Relaxed point defects in AlIn2N3 (Imm2)

Each is one defect in a periodic cell, named by the atoms that it adds and removes. Nearby atoms may have rearranged, and its site needn't be the most stable one. Unless it was free, the lattice is the bulk crystal's, which may come from another functional.

One interstitial In atom (Al9In19N27, charge +3), relaxed in r2SCAN+rVV10:
55
Lattice="-10.0519 0 0 -5.0259 -5.0723 -7.1803 -5.0259 -5.0723 7.1803" pbc="T T T"
N -6.686 -5.092 -6.232
N -13.378 -5.025 -6.241
N -10.048 -5.015 -6.243
In -13.649 -6.468 -4.793
In -9.823 -6.458 -4.794
In -6.705 -3.426 -4.821
N -11.74 -6.633 -3.468
N -11.73 -3.523 -3.487
N -8.377 -3.542 -3.49
N -5.032 -3.545 -3.489
N -15.154 -6.64 -3.419
N -8.318 -6.637 -3.425
Al -15.069 -5.071 -2.408
Al -8.357 -5.071 -2.41
Al -11.71 -5.048 -2.401
In -11.732 -1.702 -2.367
In -11.737 -8.545 -2.045
N -6.685 -5.135 -1.462
N -13.388 -5.08 -1.446
N -10.032 -5.077 -1.444
N -16.762 -8.612 -1.108
N -10.038 -1.532 -1.086
N -6.705 -1.513 -1.116
N -3.373 -1.53 -1.086
N -13.502 -8.589 -1.026
N -9.969 -8.589 -1.035
In -6.706 -3.422 -0.292
In -13.37 -3.408 -0.066
In -10.084 -3.408 -0.062
In -6.708 -6.766 -0.049
In -13.409 -6.7 -0.02
In -10.055 -6.701 -0.021
N -15.09 -6.64 1.267
N -11.732 -6.633 1.291
N -8.375 -6.649 1.267
N -11.727 -3.538 1.29
N -8.393 -3.545 1.294
N -5.006 -3.538 1.285
Al -14.919 -5.191 2.343
Al -8.509 -5.201 2.349
Al -11.714 -5.094 2.349
In -15.084 -8.44 2.38
In -8.379 -8.449 2.379
In -1.682 -1.68 2.352
In -6.697 -3.246 2.464
N -13.352 -5.102 3.347
N -10.074 -5.105 3.352
N -6.684 -5.133 3.361
In -13.411 -6.74 4.744
In -10.054 -6.743 4.744
In -13.391 -3.457 4.752
In -10.078 -3.459 4.756
Al -11.715 -5.059 7.143
Al -15.051 -5.074 7.169
Al -8.376 -5.075 7.172

One interstitial In atom (Al9In19N27, charge +1), loosely relaxed in r2SCAN+rVV10:
55
Lattice="-10.0519 0 0 -5.0259 -5.0723 -7.1803 -5.0259 -5.0723 7.1803" pbc="T T T"
N -13.385 -5.001 -6.259
N -10.052 -4.996 -6.258
N -6.692 -5.067 -6.247
In -13.613 -6.469 -4.805
In -9.843 -6.457 -4.8
N -11.733 -3.506 -3.497
N -8.379 -3.517 -3.51
N -5.036 -3.518 -3.508
N -15.147 -6.605 -3.439
N -11.714 -6.589 -3.45
N -8.309 -6.607 -3.438
Al -11.716 -5.024 -2.41
Al -8.361 -5.043 -2.426
Al -5.025 -5.044 -2.427
In -1.684 -1.681 -2.38
In -11.731 -8.524 -2.06
N -6.689 -5.104 -1.486
N -13.397 -5.041 -1.468
N -10.035 -5.04 -1.465
N -16.753 -8.601 -1.142
N -10.044 -1.511 -1.091
N -6.706 -1.495 -1.128
N -3.374 -1.512 -1.087
N -13.498 -8.577 -1.028
N -9.962 -8.576 -1.034
In -6.709 -3.409 -0.276
In -13.399 -6.676 -0.054
In -10.053 -6.676 -0.055
In -6.704 -6.75 -0.083
In -13.385 -3.391 -0.061
In -10.075 -3.39 -0.061
Al -20.082 -10.13 -0.016
Al -13.412 -10.131 -0.013
N -8.375 -6.652 1.234
N -15.078 -6.641 1.231
N -11.726 -6.605 1.27
N -8.394 -3.57 1.268
N -5.007 -3.558 1.277
N -11.73 -3.517 1.283
In -11.733 -8.472 2.339
Al -14.926 -5.201 2.322
Al -8.507 -5.209 2.32
Al -11.717 -5.075 2.334
In -1.676 -1.656 2.341
In -15.092 -8.432 2.365
In -8.378 -8.443 2.364
In -6.702 -3.266 2.483
N -6.679 -5.179 3.309
N -13.354 -5.096 3.33
N -10.073 -5.097 3.329
In -13.416 -6.725 4.742
In -10.055 -6.726 4.739
In -13.399 -3.437 4.73
In -10.056 -3.435 4.727
Al -11.719 -5.042 7.13

One interstitial In atom (Al9In19N27, charge +2, atomic moments summing to 0.7 μB), loosely relaxed in r2SCAN+rVV10:
55
Lattice="-10.0519 0 0 -5.0259 -5.0723 -7.1803 -5.0259 -5.0723 7.1803" pbc="T T T"
N -6.689 -5.089 -6.231
N -13.382 -5.019 -6.243
N -10.048 -5.01 -6.244
In -13.638 -6.475 -4.794
In -9.826 -6.461 -4.792
In -6.706 -3.422 -4.823
N -11.73 -6.618 -3.454
N -11.732 -3.52 -3.483
N -8.378 -3.536 -3.491
N -5.033 -3.538 -3.49
N -15.154 -6.629 -3.421
N -8.312 -6.628 -3.424
Al -8.359 -5.064 -2.41
Al -5.021 -5.065 -2.409
Al -11.712 -5.044 -2.401
In -1.682 -1.694 -2.369
In -11.735 -8.541 -2.05
N -13.391 -5.07 -1.45
N -6.687 -5.129 -1.467
N -10.035 -5.069 -1.448
N -16.758 -8.613 -1.116
N -10.041 -1.529 -1.082
N -6.706 -1.511 -1.115
N -3.372 -1.528 -1.08
N -13.498 -8.589 -1.02
N -9.968 -8.59 -1.028
In -6.707 -3.425 -0.283
In -6.706 -6.765 -0.057
In -13.379 -3.408 -0.057
In -10.076 -3.408 -0.056
In -13.405 -6.696 -0.027
In -10.055 -6.698 -0.029
N -8.376 -6.659 1.26
N -15.085 -6.649 1.258
N -11.73 -6.627 1.29
N -8.393 -3.568 1.29
N -5.006 -3.559 1.286
N -11.728 -3.536 1.291
Al -14.922 -5.205 2.342
Al -8.509 -5.214 2.345
Al -11.716 -5.091 2.349
In -8.378 -8.455 2.379
In -15.088 -8.444 2.381
In -1.679 -1.677 2.353
In -6.698 -3.265 2.476
N -6.683 -5.158 3.343
N -13.353 -5.105 3.348
N -10.075 -5.108 3.35
In -13.413 -6.739 4.751
In -10.055 -6.742 4.75
In -13.396 -3.453 4.75
In -10.069 -3.453 4.751
Al -11.717 -5.058 7.145
Al -15.054 -5.073 7.174
Al -8.379 -5.073 7.176

N in place of one Al atom (Al8In18N28, charge +2), loosely relaxed in r2SCAN+rVV10:
54
Lattice="-10.0519 0 0 -5.0259 -5.0723 -7.1803 -5.0259 -5.0723 7.1803" pbc="T T T"
Al -11.6 -5.067 -7.166
N -6.535 -5.077 -6.482
N -9.887 -5.079 -6.202
N -13.038 -5.075 -6.062
In -13.341 -6.686 -4.825
In -10.03 -6.728 -4.81
In -13.347 -3.462 -4.825
In -10.033 -3.421 -4.814
N -15.051 -6.598 -3.523
N -5 -3.533 -3.522
N -11.653 -6.63 -3.419
N -8.36 -6.639 -3.443
N -11.651 -3.513 -3.424
N -8.364 -3.503 -3.447
Al -15.05 -5.066 -2.433
Al -11.687 -5.071 -2.376
Al -8.329 -5.073 -2.382
N -13.379 -5.08 -1.448
N -10.012 -5.086 -1.378
N -6.655 -5.081 -1.435
N -16.739 -8.602 -1.094
N -13.422 -8.575 -1.141
N -3.365 -1.554 -1.14
N -6.683 -1.535 -1.082
N -10.201 -8.953 -0.889
N -10.196 -1.188 -0.883
In -3.395 -3.421 -0.058
In -13.449 -6.719 -0.046
In -6.701 -6.729 -0.029
In -6.697 -3.42 -0.034
In -10.079 -6.738 0.062
In -10.079 -3.413 0.053
N -15.091 -6.624 1.311
N -11.782 -6.62 1.304
N -8.379 -6.636 1.306
N -11.782 -3.512 1.292
N -8.375 -3.5 1.294
N -5.034 -3.513 1.3
Al -8.402 -5.068 2.337
Al -5.025 -5.067 2.345
In -11.697 -8.454 2.378
Al -11.751 -5.065 2.368
In -11.695 -1.688 2.376
N -10.065 -5.074 3.319
N -6.7 -5.072 3.333
N -13.429 -5.078 3.37
In -10.085 -6.738 4.708
In -6.787 -6.726 4.68
In -10.085 -3.398 4.704
In -6.789 -3.417 4.686
In -13.386 -6.668 4.808
In -13.391 -3.478 4.805
N -5.558 -5.072 6.848
Al -8.409 -5.068 7.032

N in place of one Al atom (Al8In18N28, charge -2), loosely relaxed in r2SCAN+rVV10:
54
Lattice="-10.0519 0 0 -5.0259 -5.0723 -7.1803 -5.0259 -5.0723 7.1803" pbc="T T T"
Al -11.551 -5.071 -7.173
N -6.667 -5.1 -6.469
N -9.859 -5.066 -6.206
N -12.885 -5.087 -5.979
In -6.715 -3.459 -4.852
In -13.348 -6.704 -4.813
In -10.043 -6.708 -4.788
In -6.717 -6.699 -4.844
In -13.347 -3.46 -4.818
In -10.041 -3.419 -4.784
N -15.075 -6.598 -3.533
N -5.024 -3.559 -3.544
N -11.68 -6.632 -3.407
N -8.363 -6.614 -3.444
N -11.681 -3.498 -3.409
N -8.365 -3.48 -3.425
Al -15.071 -5.077 -2.442
Al -11.694 -5.065 -2.377
Al -8.361 -5.062 -2.376
In -8.479 -8.509 -2.266
N -13.401 -5.078 -1.445
N -10.03 -5.055 -1.371
N -6.667 -5.08 -1.429
N -13.469 -8.583 -1.181
N -3.416 -1.56 -1.176
N -16.725 -8.618 -1.099
N -6.665 -1.532 -1.084
N -10.276 -8.962 -0.892
N -10.236 -1.235 -0.878
In -13.43 -6.749 -0.053
In -3.382 -3.402 -0.052
In -10.058 -6.837 -0.031
In -6.724 -6.752 -0.025
In -6.719 -3.409 -0.024
In -10.08 -3.343 0.01
N -15.086 -6.614 1.306
N -11.762 -6.633 1.3
N -8.392 -6.641 1.319
N -11.778 -3.524 1.309
N -8.39 -3.516 1.31
N -5.037 -3.509 1.306
Al -8.401 -5.081 2.339
Al -11.775 -5.083 2.368
Al -5.035 -5.064 2.369
N -10.081 -5.085 3.298
N -6.727 -5.078 3.298
N -13.435 -5.065 3.401
In -10.107 -6.758 4.676
In -6.719 -3.451 4.746
In -10.111 -3.406 4.677
In -6.714 -6.689 4.752
In -13.477 -6.652 4.903
Al -8.387 -5.073 7.012
N -5.384 -5.098 7.126

N in place of one Al atom (Al8In18N28, charge +3, atomic moments summing to 0.6 μB), loosely relaxed in r2SCAN+rVV10:
54
Lattice="-10.0519 0 0 -5.0259 -5.0723 -7.1803 -5.0259 -5.0723 7.1803" pbc="T T T"
N -6.519 -5.076 -6.467
N -9.897 -5.078 -6.202
N -12.879 -5.07 -5.931
In -13.363 -6.774 -4.767
In -13.366 -3.369 -4.762
In -10.022 -3.404 -4.817
N -15.072 -6.597 -3.523
N -5.022 -3.534 -3.521
N -11.66 -6.628 -3.441
N -8.366 -6.639 -3.446
N -11.658 -3.514 -3.443
N -8.37 -3.504 -3.447
Al -15.062 -5.067 -2.431
Al -11.699 -5.071 -2.386
Al -8.337 -5.073 -2.386
N -13.387 -5.08 -1.464
N -10.023 -5.088 -1.391
N -6.666 -5.082 -1.441
N -16.756 -8.6 -1.093
N -13.419 -8.574 -1.14
N -3.363 -1.555 -1.135
N -6.7 -1.537 -1.082
N -10.178 -8.951 -0.874
N -10.182 -1.191 -0.87
In -13.452 -6.711 -0.052
In -3.398 -3.43 -0.063
In -6.703 -6.72 -0.035
In -10.092 -3.431 0.045
In -6.698 -3.43 -0.043
In -10.093 -6.725 0.055
N -15.097 -6.623 1.302
N -11.788 -6.618 1.299
N -8.387 -6.63 1.291
N -11.788 -3.514 1.286
N -8.382 -3.506 1.278
N -5.04 -3.516 1.291
Al -8.406 -5.067 2.338
Al -5.028 -5.067 2.337
In -11.714 -8.442 2.375
Al -11.755 -5.066 2.363
In -11.711 -1.698 2.371
In -4.993 -1.673 2.364
N -10.068 -5.074 3.319
N -6.7 -5.072 3.332
N -13.433 -5.079 3.361
In -10.088 -6.732 4.712
In -6.784 -6.72 4.687
In -10.089 -3.403 4.707
In -6.782 -3.422 4.69
In -13.389 -6.671 4.787
In -13.39 -3.476 4.78
N -5.538 -5.072 6.868
Al -8.403 -5.066 7.033
Al -11.523 -5.067 7.134

N in place of one Al atom (Al8In18N28, charge +1, atomic moments summing to 0.8 μB), loosely relaxed in r2SCAN+rVV10:
54
Lattice="-10.0519 0 0 -5.0259 -5.0723 -7.1803 -5.0259 -5.0723 7.1803" pbc="T T T"
Al -11.586 -5.066 -7.166
N -6.568 -5.079 -6.489
N -9.873 -5.076 -6.196
N -13.01 -5.074 -6.044
In -13.34 -6.692 -4.818
In -10.033 -6.725 -4.799
In -6.676 -6.731 -4.828
In -13.343 -3.454 -4.816
In -10.033 -3.42 -4.801
In -6.677 -3.408 -4.823
N -15.06 -6.596 -3.526
N -5.006 -3.535 -3.526
N -11.659 -6.637 -3.409
N -8.356 -6.638 -3.438
N -11.656 -3.505 -3.413
N -8.358 -3.495 -3.437
Al -15.052 -5.067 -2.437
Al -11.685 -5.07 -2.376
Al -8.333 -5.07 -2.378
N -13.384 -5.079 -1.448
N -10.012 -5.085 -1.371
N -6.655 -5.079 -1.431
N -13.448 -8.579 -1.155
N -16.737 -8.605 -1.096
N -3.386 -1.554 -1.148
N -6.675 -1.532 -1.082
N -10.219 -8.914 -0.945
N -10.202 -1.226 -0.927
In -13.447 -6.731 -0.054
In -3.393 -3.413 -0.061
In -10.075 -6.783 0.035
In -6.707 -6.734 -0.028
In -10.075 -3.374 0.035
In -6.702 -3.413 -0.03
N -15.09 -6.625 1.307
N -11.779 -6.626 1.296
N -8.385 -6.637 1.301
N -11.78 -3.508 1.289
N -8.381 -3.503 1.294
N -5.033 -3.512 1.301
Al -8.399 -5.071 2.333
Al -5.03 -5.068 2.347
Al -11.757 -5.068 2.358
N -10.072 -5.077 3.306
N -6.711 -5.08 3.31
N -13.429 -5.077 3.372
In -10.089 -6.737 4.699
In -6.759 -6.705 4.715
In -10.095 -3.401 4.691
In -6.77 -3.443 4.707
In -13.412 -6.658 4.841
In -13.42 -3.479 4.832
N -5.451 -5.071 6.94
Al -8.386 -5.066 7.03

N in place of one Al atom (Al8In18N28, charge -1, atomic moments summing to 0.7 μB), loosely relaxed in r2SCAN+rVV10:
54
Lattice="-10.0519 0 0 -5.0259 -5.0723 -7.1803 -5.0259 -5.0723 7.1803" pbc="T T T"
Al -11.552 -5.07 -7.17
N -6.642 -5.089 -6.477
N -9.855 -5.07 -6.198
N -12.889 -5.083 -5.971
In -13.349 -6.704 -4.808
In -10.051 -6.713 -4.789
In -6.713 -6.701 -4.846
In -13.347 -3.456 -4.808
In -6.711 -3.45 -4.847
In -10.049 -3.424 -4.784
N -15.081 -6.598 -3.535
N -5.027 -3.551 -3.54
N -11.679 -6.64 -3.4
N -8.368 -6.628 -3.436
N -11.676 -3.494 -3.398
N -8.368 -3.488 -3.425
Al -15.071 -5.075 -2.442
Al -11.697 -5.069 -2.376
Al -8.358 -5.067 -2.374
N -13.404 -5.081 -1.446
N -10.03 -5.072 -1.366
N -6.669 -5.081 -1.427
N -13.47 -8.583 -1.178
N -3.414 -1.559 -1.169
N -16.735 -8.615 -1.1
N -6.671 -1.532 -1.084
N -10.234 -8.933 -0.897
N -10.213 -1.231 -0.884
In -13.444 -6.748 -0.056
In -3.393 -3.404 -0.058
In -10.079 -6.822 -0.002
In -6.723 -6.749 -0.025
In -6.718 -3.409 -0.025
In -10.086 -3.347 0.015
N -15.094 -6.622 1.307
N -11.78 -6.634 1.301
N -8.399 -6.642 1.308
N -11.787 -3.516 1.301
N -8.395 -3.511 1.301
N -5.041 -3.511 1.305
Al -8.405 -5.078 2.334
Al -11.777 -5.077 2.361
Al -5.043 -5.069 2.361
N -10.085 -5.084 3.297
N -6.731 -5.081 3.299
N -13.44 -5.076 3.388
In -10.103 -6.751 4.681
In -10.109 -3.405 4.677
In -6.717 -6.685 4.759
In -6.723 -3.458 4.75
In -13.463 -6.656 4.887
In -13.482 -3.464 4.881
Al -8.381 -5.07 7.016
N -5.346 -5.082 7.122

N in place of one In atom (Al9In17N28, charge +2), loosely relaxed in r2SCAN+rVV10:
54
Lattice="-10.0519 0 0 -5.0259 -5.0723 -7.1803 -5.0259 -5.0723 7.1803" pbc="T T T"
N -13.35 -5.092 -6.306
N -6.738 -5.115 -6.324
N -10.043 -5.09 -6.176
In -13.399 -6.696 -4.824
In -10.062 -6.749 -4.768
In -6.721 -6.707 -4.83
In -10.063 -3.431 -4.776
N -11.749 -6.631 -3.475
N -8.368 -6.63 -3.481
N -15.088 -6.383 -3.547
N -11.776 -3.556 -3.48
N -8.332 -3.558 -3.491
N -5.043 -3.016 -2.835
Al -11.716 -5.102 -2.408
Al -8.359 -5.102 -2.41
Al -5.018 -5.034 -2.278
N -5.028 -2.072 -1.876
N -10.035 -5.075 -1.456
N -13.381 -5.103 -1.404
N -6.697 -5.101 -1.4
N -6.211 -1.628 -1.308
N -3.826 -1.645 -1.291
N -10.046 -1.548 -1.192
N -16.724 -8.603 -1.145
N -13.449 -8.608 -1.139
N -10.061 -8.583 -1.118
Al -16.626 -10.101 -0.056
In -10.053 -6.722 -0.058
In -10.053 -3.408 -0.068
In -16.757 -6.787 -0.005
In -13.413 -6.787 -0.009
In -13.416 -3.515 0.021
In -6.695 -3.517 0.03
N -11.733 -3.476 1.246
N -15.083 -6.647 1.323
N -11.713 -6.612 1.297
N -8.399 -6.604 1.303
N -8.379 -3.466 1.256
N -5.025 -3.535 1.322
In -11.768 -8.456 2.322
In -8.365 -8.436 2.361
Al -15.067 -5.105 2.392
Al -11.669 -5.038 2.365
Al -8.41 -5.033 2.369
N -10.041 -4.923 3.242
N -13.364 -5.083 3.336
N -6.712 -5.084 3.338
In -13.296 -6.744 4.685
In -6.795 -6.738 4.692
In -13.407 -3.431 4.748
In -10.06 -3.4 4.652
In -6.718 -3.432 4.752
Al -15.066 -5.073 7.079
Al -8.492 -5.048 7.112

N in place of one In atom (Al9In17N28, charge -2), loosely relaxed in r2SCAN+rVV10:
54
Lattice="-10.0519 0 0 -5.0259 -5.0723 -7.1803 -5.0259 -5.0723 7.1803" pbc="T T T"
N -13.382 -5.116 -6.25
N -6.704 -5.12 -6.262
N -10.046 -4.969 -6.059
In -10.059 -6.739 -4.819
In -6.649 -3.405 -4.772
In -3.411 -3.4 -4.773
In -10.061 -3.327 -4.674
N -15.081 -6.789 -3.47
N -11.742 -6.636 -3.502
N -8.369 -6.628 -3.51
N -5.034 -3.691 -3.535
N -11.774 -3.517 -3.446
N -8.339 -3.506 -3.436
Al -15.062 -5.183 -2.494
Al -11.735 -5.095 -2.429
Al -8.346 -5.093 -2.428
N -13.406 -5.156 -1.467
N -6.669 -5.161 -1.47
N -10.037 -5.11 -1.475
N -10.026 -1.522 -1.188
N -16.761 -8.628 -1.094
N -13.423 -8.611 -1.089
N -10.061 -8.594 -1.114
N -6.276 -1.474 -1.005
N -3.887 -1.409 -0.942
In -3.435 -3.429 -0.15
In -6.579 -3.464 -0.128
In -10.043 -3.405 -0.102
In -16.731 -6.774 -0.047
In -13.44 -6.756 -0.043
In -10.061 -6.732 -0.024
Al -16.7 -10.067 0.084
Al -13.449 -10.037 0.095
N -11.793 -3.503 1.138
N -8.284 -3.503 1.132
N -15.085 -6.609 1.323
N -11.766 -6.645 1.26
N -8.35 -6.64 1.25
N -5.008 -3.553 1.331
Al -11.699 -5.052 2.264
Al -8.375 -5.051 2.264
In -11.7 -1.714 2.348
In -8.408 -1.714 2.348
Al -15.066 -5.083 2.398
N -10.039 -4.92 3.01
N -13.351 -5.078 3.334
N -6.721 -5.09 3.342
In -10.064 -3.76 4.728
In -13.187 -6.696 4.791
In -6.916 -6.717 4.818
In -13.395 -3.421 4.752
In -6.734 -3.431 4.757
N -10.084 -6.108 5.621
Al -15.064 -5.084 7.118

N in place of one In atom (Al9In17N28, charge +3, atomic moments summing to 0.7 μB), loosely relaxed in r2SCAN+rVV10:
54
Lattice="-10.0519 0 0 -5.0259 -5.0723 -7.1803 -5.0259 -5.0723 7.1803" pbc="T T T"
N -13.348 -5.095 -6.31
N -6.74 -5.115 -6.326
N -10.045 -5.092 -6.178
In -13.389 -6.686 -4.825
In -10.061 -6.742 -4.763
In -6.733 -6.695 -4.828
In -10.061 -3.438 -4.777
N -11.75 -6.635 -3.472
N -8.369 -6.635 -3.475
N -15.088 -6.386 -3.542
N -11.771 -3.564 -3.479
N -8.338 -3.565 -3.486
N -5.042 -3.01 -2.848
In -15.089 -8.36 -2.478
Al -11.714 -5.107 -2.404
Al -8.362 -5.107 -2.406
Al -5.017 -5.022 -2.273
N -5.027 -2.067 -1.886
N -10.036 -5.082 -1.45
N -13.379 -5.097 -1.396
N -6.699 -5.096 -1.396
N -6.214 -1.629 -1.311
N -3.824 -1.635 -1.301
N -16.731 -8.612 -1.15
N -10.048 -1.555 -1.18
N -13.447 -8.613 -1.147
N -10.062 -8.589 -1.112
In -10.054 -6.729 -0.062
In -10.052 -3.416 -0.076
In -16.754 -6.788 -0.008
In -13.415 -6.787 -0.01
In -13.415 -3.515 0.032
In -6.689 -3.521 0.036
N -15.083 -6.651 1.322
N -11.709 -6.627 1.301
N -8.401 -6.62 1.307
N -11.715 -3.483 1.27
N -8.389 -3.475 1.273
N -5.023 -3.533 1.332
In -18.387 -8.458 2.343
In -11.801 -8.474 2.308
Al -11.755 -5.054 2.329
Al -8.324 -5.048 2.329
Al -15.067 -5.113 2.395
N -10.04 -4.797 3.163
N -13.373 -5.098 3.352
N -6.705 -5.098 3.352
In -13.314 -6.764 4.696
In -6.782 -6.759 4.702
In -13.419 -3.431 4.75
In -6.707 -3.432 4.753
Al -15.068 -5.077 7.081
Al -11.596 -5.037 7.122
Al -8.496 -5.05 7.112

N in place of one In atom (Al9In17N28, charge +1, atomic moments summing to 0.7 μB), loosely relaxed in r2SCAN+rVV10:
54
Lattice="-10.0519 0 0 -5.0259 -5.0723 -7.1803 -5.0259 -5.0723 7.1803" pbc="T T T"
N -13.334 -5.153 -6.372
N -6.739 -5.155 -6.375
N -10.043 -5.072 -6.169
In -13.409 -6.687 -4.832
In -10.06 -6.739 -4.777
In -6.711 -6.691 -4.836
In -10.058 -3.421 -4.767
N -11.751 -6.632 -3.484
N -8.365 -6.627 -3.488
N -15.086 -6.394 -3.523
N -11.831 -3.559 -3.53
N -8.278 -3.557 -3.541
N -5.05 -3.055 -2.643
Al -11.732 -5.092 -2.429
Al -8.345 -5.086 -2.432
Al -5.01 -5.01 -2.267
N -5.03 -2.066 -1.77
N -10.036 -5.056 -1.49
N -13.369 -5.115 -1.392
N -6.705 -5.096 -1.391
N -6.229 -1.564 -1.253
N -10.051 -1.563 -1.242
N -3.808 -1.624 -1.201
N -16.722 -8.591 -1.141
N -13.452 -8.607 -1.138
N -10.06 -8.58 -1.124
In -10.057 -6.704 -0.071
In -10.058 -3.4 -0.082
In -16.758 -6.779 -0.002
In -13.412 -6.795 0.002
In -13.407 -3.516 0.032
In -6.708 -3.494 0.028
N -15.085 -6.639 1.328
N -11.719 -6.598 1.281
N -8.396 -6.592 1.282
N -11.721 -3.475 1.257
N -8.393 -3.469 1.26
N -5.032 -3.535 1.324
In -11.617 -8.476 2.312
In -8.487 -8.473 2.312
Al -15.073 -5.101 2.397
Al -11.664 -5.042 2.36
Al -8.418 -5.04 2.362
N -13.363 -5.076 3.333
N -6.723 -5.085 3.339
N -10.042 -4.949 3.257
In -13.268 -6.755 4.668
In -6.842 -6.755 4.683
In -13.399 -3.426 4.747
In -10.061 -3.403 4.653
In -6.725 -3.433 4.751
Al -15.064 -5.096 7.048
Al -8.485 -5.052 7.117
Al -11.597 -5.035 7.114

N in place of one In atom (Al9In17N28, charge -1, atomic moments summing to 0.7 μB), loosely relaxed in r2SCAN+rVV10:
54
Lattice="-10.0519 0 0 -5.0259 -5.0723 -7.1803 -5.0259 -5.0723 7.1803" pbc="T T T"
N -13.372 -5.121 -6.268
N -6.711 -5.126 -6.272
N -10.045 -4.981 -6.085
In -10.061 -6.727 -4.8
In -6.653 -3.407 -4.784
In -3.413 -3.395 -4.783
In -10.062 -3.337 -4.677
N -5.034 -3.685 -3.551
N -15.08 -6.77 -3.473
N -11.749 -6.613 -3.497
N -8.366 -6.616 -3.505
N -11.784 -3.491 -3.421
N -8.337 -3.495 -3.427
Al -15.063 -5.164 -2.497
Al -11.738 -5.081 -2.414
Al -8.344 -5.085 -2.419
N -6.665 -5.151 -1.464
N -13.412 -5.144 -1.455
N -10.038 -5.104 -1.47
N -10.045 -1.525 -1.179
N -16.748 -8.633 -1.107
N -13.428 -8.627 -1.097
N -10.061 -8.591 -1.116
N -6.247 -1.511 -1.037
N -3.809 -1.499 -1.006
In -16.733 -6.777 -0.05
In -6.586 -3.481 -0.103
In -3.457 -3.477 -0.089
In -10.045 -3.414 -0.092
In -13.447 -6.771 -0.043
In -10.063 -6.729 -0.023
Al -16.695 -10.073 0.06
Al -13.446 -10.068 0.069
N -11.789 -3.501 1.148
N -8.297 -3.494 1.144
N -8.349 -6.636 1.25
N -15.092 -6.613 1.329
N -11.773 -6.644 1.256
N -5.03 -3.545 1.363
Al -11.698 -5.058 2.27
Al -8.386 -5.05 2.269
In -8.408 -1.698 2.348
Al -15.072 -5.089 2.41
In -11.703 -1.702 2.35
N -10.045 -4.953 3.046
N -13.353 -5.074 3.341
N -6.732 -5.076 3.35
In -10.06 -3.707 4.704
In -13.21 -6.685 4.775
In -6.891 -6.683 4.789
In -13.394 -3.408 4.753
In -6.733 -3.407 4.758
N -10.044 -6.145 5.611
Al -15.066 -5.075 7.12

Al in place of one N atom (Al10In18N26, charge +2), loosely relaxed in r2SCAN+rVV10:
54
Lattice="-10.0519 0 0 -5.0259 -5.0723 -7.1803 -5.0259 -5.0723 7.1803" pbc="T T T"
N -13.362 -5.184 -6.34
N -10.025 -5.107 -6.251
N -6.702 -5.116 -6.254
In -13.434 -6.667 -4.792
In -10.061 -6.704 -4.79
In -6.723 -6.72 -4.826
In -9.992 -3.437 -4.837
N -11.75 -3.543 -3.586
N -15.114 -6.602 -3.465
N -11.745 -6.623 -3.485
N -8.381 -6.617 -3.484
N -8.187 -3.489 -3.395
Al -11.731 -5.062 -2.464
Al -8.485 -5.147 -2.42
Al -14.994 -5.236 -2.277
Al -6.727 -3.287 -2.256
N -10.083 -5.044 -1.459
N -13.364 -5.053 -1.426
N -6.69 -4.972 -1.415
N -16.734 -8.647 -1.125
N -13.393 -8.589 -1.112
N -10.052 -8.594 -1.102
N -6.784 -1.739 -1.129
N -10.162 -1.556 -1.095
N -3.328 -1.535 -1.112
In -10.023 -6.707 -0.067
Al -6.68 -0.075 -0.067
In -16.717 -6.828 0.017
In -13.349 -6.755 -0.016
In -13.394 -3.386 -0.025
In -10.085 -3.407 -0.027
In -6.739 -3.441 0.34
N -8.338 -6.573 1.245
N -15.028 -6.622 1.305
N -11.692 -6.581 1.275
N -11.736 -3.513 1.31
N -8.498 -3.502 1.395
N -4.957 -3.51 1.353
In -18.512 -8.545 2.242
In -11.359 -8.482 2.189
Al -15.038 -5.072 2.372
Al -11.7 -5.059 2.362
Al -8.367 -5.085 2.373
N -10.025 -5.086 3.342
N -6.672 -5.077 3.314
N -13.372 -5.028 3.329
In -6.734 -6.755 4.682
In -9.92 -6.701 4.7
In -10.03 -3.442 4.744
In -6.694 -3.432 4.741
In -13.607 -6.514 4.765
In -13.403 -3.39 4.764
Al -15.078 -5.08 7.134
Al -8.355 -5.062 7.133

Al in place of one N atom (Al10In18N26, charge +4), loosely relaxed in r2SCAN+rVV10:
54
Lattice="-10.0519 0 0 -5.0259 -5.0723 -7.1803 -5.0259 -5.0723 7.1803" pbc="T T T"
N -10.018 -4.983 -6.257
N -13.378 -4.963 -6.24
N -6.651 -4.98 -6.249
In -13.369 -6.649 -4.851
In -10.029 -6.639 -4.841
N -11.704 -6.534 -3.515
N -11.738 -3.441 -3.521
N -8.298 -3.45 -3.537
N -15.175 -6.566 -3.42
N -8.216 -6.584 -3.413
Al -11.677 -4.986 -2.46
Al -16.732 -6.756 -2.372
Al -8.448 -4.909 -2.447
Al -14.909 -5.005 -2.35
N -6.633 -5.089 -1.479
N -10.029 -5 -1.472
N -13.318 -4.995 -1.442
N -16.729 -8.316 -1.26
N -13.333 -8.525 -1.097
N -10.083 -8.521 -1.099
N -10.022 -1.474 -1.107
N -3.328 -1.486 -1.114
N -6.652 -1.446 -1.137
Al -10.017 -10.07 -0.058
Al -16.72 -10.032 -0.059
In -10.04 -6.653 -0.08
In -10.021 -3.355 -0.075
Al -13.373 -10.069 -0.049
In -13.358 -6.68 -0.036
In -3.326 -3.35 -0.039
In -6.675 -3.287 0.007
In -6.684 -6.652 0.281
N -11.686 -3.517 1.248
N -14.98 -6.555 1.326
N -11.685 -6.572 1.268
N -8.444 -6.568 1.34
N -8.373 -3.455 1.288
N -4.985 -3.442 1.296
In -1.658 -1.626 2.102
In -11.654 -8.405 2.335
Al -11.689 -5.04 2.335
In -15.05 -8.433 2.362
In -8.436 -8.428 2.411
Al -8.337 -5.005 2.356
Al -4.978 -5.002 2.354
N -13.353 -5.079 3.296
N -10.015 -5.102 3.308
N -6.66 -5.014 3.308
In -13.383 -6.689 4.745
In -10.01 -6.74 4.724
In -6.667 -6.643 4.737
In -13.577 -3.568 4.708
In -9.851 -3.595 4.734
In -6.683 -3.349 4.703
